Relaxed crystal structures

Li2NiTi4O4(PO4)4 (P-1), relaxed in r2SCAN+U:
{"group": "P-1", "cell": {"a": 6.418, "b": 7.288, "c": 7.325, "alpha": 90.1, "beta": 90.28, "gamma": 90.74}, "sites": [["Li", "1a", 0, 0, 0], ["Li", "1d", 0.5, 0, 0], ["Ni", "1g", 0, 0.5, 0.5], ["Ti", "2i", 0.2506, 0.2796, 0.8396], ["Ti", "2i", 0.2631, 0.2253, 0.3388], ["P", "2i", 0.2461, 0.6309, 0.1262], ["P", "2i", 0.2475, 0.8751, 0.6262], ["O", "2i", 0.0583, 0.7442, 0.6346], ["O", "2i", 0.0568, 0.7559, 0.117], ["O", "2i", 0.2225, 0.3419, 0.612], ["O", "2i", 0.2267, 0.5031, 0.2937], ["O", "2i", 0.2388, 0.9886, 0.4508], ["O", "2i", 0.2467, 1.0006, 0.7964], ["O", "2i", 0.2571, 0.5151, 0.9514], ["O", "2i", 0.2571, 0.1606, 0.1109], ["O", "2i", 0.4428, 0.7576, 0.6257], ["O", "2i", 0.4426, 0.752, 0.1398]]}
